Relaxed structures from a DFT study of the (102) twin boundary in monoclinic ZrO2

They can include metastable forms and reference structures, such as a clean host or a free molecule. Learned potentials proposed many of the starting structures, and made any amorphous part.

One form of the boundary (120 O and 60 Zr atoms), relaxed in r2SCAN:
180
Lattice="5.2251 0 0 0 12.3527 0 0 -4.6593 33.4787" pbc="T T T"
O 3.887 6.028 0.223
O 3.95 12.205 0.223
Zr 2.828 1.684 0.44
Zr 5.009 7.861 0.44
O 4.298 3.101 0.598
O 3.54 9.278 0.598
O 0.91 4.597 1.604
O 1.702 10.773 1.604
Zr 0.228 -0.165 1.765
Zr 2.385 6.012 1.765
O 1.345 1.669 1.977
O 1.268 7.845 1.977
O 3.895 1.369 2.437
O 3.942 7.546 2.437
Zr 4.991 3.22 2.63
Zr 2.847 9.396 2.63
O 3.518 4.63 2.808
O 4.319 10.806 2.808
O 0.954 -0.074 3.788
O 1.658 6.102 3.788
Zr 2.408 1.328 3.986
Zr 0.204 7.504 3.986
O 1.293 3.149 4.164
O 1.319 9.325 4.164
O 3.961 2.936 4.637
O 3.877 9.112 4.637
Zr 2.785 4.748 4.873
Zr 5.053 10.925 4.873
O 3.595 -0.029 5.037
O 4.243 6.147 5.037
O 1.662 1.412 6.012
O 0.951 7.589 6.012
Zr 0.267 2.919 6.088
Zr 2.346 9.095 6.088
O 1.155 4.77 6.203
O 1.457 10.946 6.203
O 3.778 4.428 7.002
O 4.06 10.604 7.002
Zr 2.838 -0.01 7.061
O 4.271 1.543 7.122
Zr 5 6.166 7.061
O 3.567 7.719 7.122
O 1.236 2.971 8.153
O 1.376 9.147 8.153
O 1.341 -0.14 8.671
O 1.271 6.036 8.671
Zr 5.224 1.494 8.919
Zr 2.612 4.239 8.919
Zr 2.613 7.671 8.919
Zr 0.001 10.415 8.919
O 3.884 -0.141 9.167
O 3.954 6.035 9.167
O 3.986 2.969 9.685
O 3.852 9.146 9.685
O 0.957 1.546 10.714
O 1.655 7.722 10.714
Zr 2.386 -0.01 10.775
O 1.45 4.43 10.834
Zr 0.227 6.167 10.775
O 1.162 10.606 10.834
O 3.765 -1.408 11.637
O 4.073 4.768 11.637
Zr 4.959 2.917 11.75
Zr 2.879 9.093 11.75
O 3.567 1.409 11.827
O 4.271 7.585 11.827
O 1.626 -0.025 12.798
O 0.987 6.151 12.798
Zr 0.173 -1.427 12.965
Zr 2.44 4.749 12.965
O 1.264 2.938 13.2
O 1.349 9.114 13.2
O 3.929 3.146 13.676
O 3.908 9.322 13.676
Zr 2.818 1.323 13.853
Zr 5.02 7.5 13.853
O 4.266 -0.083 14.055
O 3.572 6.094 14.055
O 0.919 -1.537 15.026
O 1.694 4.64 15.026
Zr 0.234 3.22 15.206
Zr 2.379 9.397 15.206
O 1.329 1.374 15.397
O 1.284 7.55 15.397
O 3.883 1.661 15.866
O 3.955 7.837 15.866
Zr 5.005 -0.165 16.08
Zr 2.833 6.012 16.08
O 3.541 -1.592 16.246
O 4.297 4.585 16.246
O 0.928 3.109 17.233
O 1.684 9.285 17.233
Zr 2.393 1.682 17.399
Zr 0.22 7.858 17.399
O 1.27 -0.144 17.613
O 1.342 6.033 17.613
O 3.941 0.143 18.081
O 3.897 6.319 18.081
Zr 2.846 -1.703 18.273
Zr 4.991 4.473 18.273
O 3.531 3.054 18.453
O 4.306 9.23 18.453
O 1.653 1.6 19.424
O 0.959 7.776 19.424
Zr 0.206 0.194 19.626
Zr 2.407 6.37 19.626
O 1.317 -1.629 19.802
O 1.296 4.548 19.802
O 3.876 -1.421 20.279
O 3.961 4.755 20.279
Zr 2.785 2.944 20.514
Zr 5.053 9.121 20.514
O 4.238 1.542 20.681
O 3.6 7.718 20.681
Zr 2.346 -1.4 21.729
O 0.954 0.108 21.651
Zr 0.267 4.776 21.729
O 1.659 6.285 21.651
O 1.152 2.925 21.842
O 1.46 9.101 21.842
O 4.063 -2.913 22.645
O 3.775 3.264 22.645
Zr 4.998 1.527 22.703
Zr 2.839 7.703 22.703
O 3.57 -0.029 22.765
O 4.268 6.147 22.765
O 1.374 -1.452 23.793
O 1.239 4.724 23.793
O 1.271 1.658 24.312
O 1.341 7.834 24.312
Zr 5.224 -2.722 24.56
Zr 2.612 0.023 24.56
Zr 2.614 3.454 24.56
Zr 0.001 6.199 24.56
O 3.954 1.657 24.807
O 3.884 7.833 24.807
O 3.849 -1.454 25.326
O 3.989 4.722 25.326
O 1.658 -0.026 26.357
Zr 0.226 1.527 26.417
O 0.954 6.151 26.357
Zr 2.387 7.704 26.417
O 1.165 -2.911 26.477
O 1.448 3.265 26.477
O 3.768 -3.253 27.276
O 4.07 2.923 27.276
Zr 2.879 -1.402 27.39
Zr 4.959 4.775 27.39
O 4.275 0.105 27.466
O 3.563 6.281 27.466
O 0.982 1.546 28.442
O 1.63 7.723 28.442
Zr 0.172 -3.231 28.606
Zr 2.44 2.945 28.606
O 1.348 -1.419 28.841
O 1.265 4.758 28.841
O 3.906 -1.632 29.314
O 3.932 4.544 29.314
Zr 5.021 0.189 29.492
Zr 2.817 6.366 29.492
O 3.567 1.591 29.691
O 4.271 7.767 29.691
O 0.906 -3.113 30.671
O 1.707 3.064 30.671
Zr 2.378 -1.703 30.849
Zr 0.235 4.473 30.849
O 1.283 0.148 31.042
O 1.33 6.324 31.042
O 3.957 -0.152 31.502
O 3.88 6.024 31.502
Zr 2.84 1.682 31.714
Zr 4.997 7.858 31.714
O 3.523 -3.08 31.875
O 4.315 3.097 31.875
O 1.686 -1.584 32.881
O 0.927 4.592 32.881
Zr 0.216 -0.167 33.038
Zr 2.397 6.009 33.038
O 1.275 -4.511 33.256
O 1.338 1.665 33.256
